Relaxed structures from a DFT study of the bcc Mo(110) / Sc-terminated C15 Al2Sc(111) junction

They can include metastable forms and reference structures, such as a clean host or a free molecule. Learned potentials proposed many of the starting structures, and made any amorphous part.

One of the parted halves (Al36Sc24), relaxed in r2SCAN with the first 24 atoms held:
60
Lattice="5.4004 0 0 -0.4548 18.2595 0 0 0 35" pbc="T T F"
Al 0.794 1.941 24.448
Al 3.494 1.941 24.448
Al 4.787 4.224 24.448
Al 0.68 6.506 24.448
Al 3.38 6.506 24.448
Al 1.973 8.788 24.448
Al 0.566 11.071 24.448
Al 3.267 11.071 24.448
Al 4.56 13.353 24.448
Al 0.453 15.636 24.448
Al 3.153 15.636 24.448
Al 1.746 17.918 24.448
Sc 2.079 4.229 26.086
Sc 4.666 8.794 26.086
Sc 1.852 13.359 26.086
Sc 4.439 17.924 26.086
Al 4.822 2.705 26.632
Al 2.008 7.269 26.632
Al 4.594 11.834 26.632
Al 1.78 16.399 26.632
Sc 2.164 1.18 27.177
Sc 4.75 5.745 27.177
Sc 1.936 10.31 27.177
Sc 4.523 14.875 27.177
Sc 2.177 1.164 17.509
Sc 4.765 5.732 17.514
Sc 1.952 10.291 17.512
Sc 4.54 14.86 17.509
Al 2.098 4.213 17.673
Al 4.682 8.778 17.674
Al 1.879 13.34 17.672
Al 4.457 17.908 17.671
Sc 4.853 2.674 18.54
Sc 2.04 7.242 18.544
Sc 4.629 11.809 18.538
Sc 1.816 16.371 18.542
Al 0.833 0.404 20.045
Al 2.133 2.701 20.039
Al 3.418 4.97 20.046
Al 4.72 7.268 20.043
Al 0.604 9.537 20.045
Al 1.906 11.833 20.04
Al 3.192 14.1 20.045
Al 4.495 16.396 20.041
Al 3.552 0.404 20.055
Al 0.737 4.969 20.057
Al 3.324 9.536 20.057
Al 0.512 14.1 20.054
Sc 4.82 2.704 21.728
Sc 2.006 7.27 21.73
Sc 4.592 11.833 21.727
Sc 1.782 16.398 21.73
Al 2.166 1.177 22.253
Al 4.752 5.742 22.254
Al 1.938 10.307 22.253
Al 4.526 14.871 22.253
Sc 2.097 4.214 22.797
Sc 4.683 8.779 22.799
Sc 1.87 13.343 22.797
Sc 4.458 17.908 22.798

One of the parted halves (Al36Sc24, net moment 0.5 μB), relaxed in r2SCAN with the first 24 atoms held:
60
Lattice="5.4004 0 0 -0.4548 18.2595 0 0 0 35" pbc="T T F"
Al 0.794 1.941 24.448
Al 3.494 1.941 24.448
Al 4.787 4.224 24.448
Al 0.68 6.506 24.448
Al 3.38 6.506 24.448
Al 1.973 8.788 24.448
Al 0.566 11.071 24.448
Al 3.267 11.071 24.448
Al 4.56 13.353 24.448
Al 0.453 15.636 24.448
Al 3.153 15.636 24.448
Al 1.746 17.918 24.448
Sc 2.079 4.229 26.086
Sc 4.666 8.794 26.086
Sc 1.852 13.359 26.086
Sc 4.439 17.924 26.086
Al 4.822 2.705 26.632
Al 2.008 7.269 26.632
Al 4.594 11.834 26.632
Al 1.78 16.399 26.632
Sc 2.164 1.18 27.177
Sc 4.75 5.745 27.177
Sc 1.936 10.31 27.177
Sc 4.523 14.875 27.177
Sc 2.174 1.169 17.486
Sc 4.761 5.734 17.486
Sc 1.948 10.299 17.486
Sc 4.534 14.863 17.486
Al 2.087 4.224 17.685
Al 4.674 8.788 17.684
Al 1.86 13.353 17.685
Al 4.445 17.918 17.684
Sc 4.846 2.685 18.524
Sc 2.033 7.25 18.524
Sc 4.619 11.815 18.524
Sc 1.805 16.379 18.524
Al 0.829 0.409 20.036
Al 3.549 0.408 20.047
Al 2.13 2.706 20.033
Al 0.735 4.973 20.047
Al 3.415 4.974 20.036
Al 4.717 7.271 20.032
Al 0.602 9.539 20.036
Al 3.322 9.538 20.047
Al 1.903 11.836 20.032
Al 0.508 14.103 20.047
Al 3.188 14.104 20.036
Al 4.489 16.401 20.032
Sc 4.822 2.704 21.711
Sc 2.009 7.269 21.71
Sc 4.595 11.833 21.711
Sc 1.781 16.398 21.711
Al 2.165 1.179 22.246
Al 4.751 5.744 22.246
Al 1.938 10.309 22.246
Al 4.524 14.873 22.246
Sc 2.094 4.218 22.802
Sc 4.681 8.782 22.802
Sc 1.867 13.347 22.802
Sc 4.453 17.912 22.802
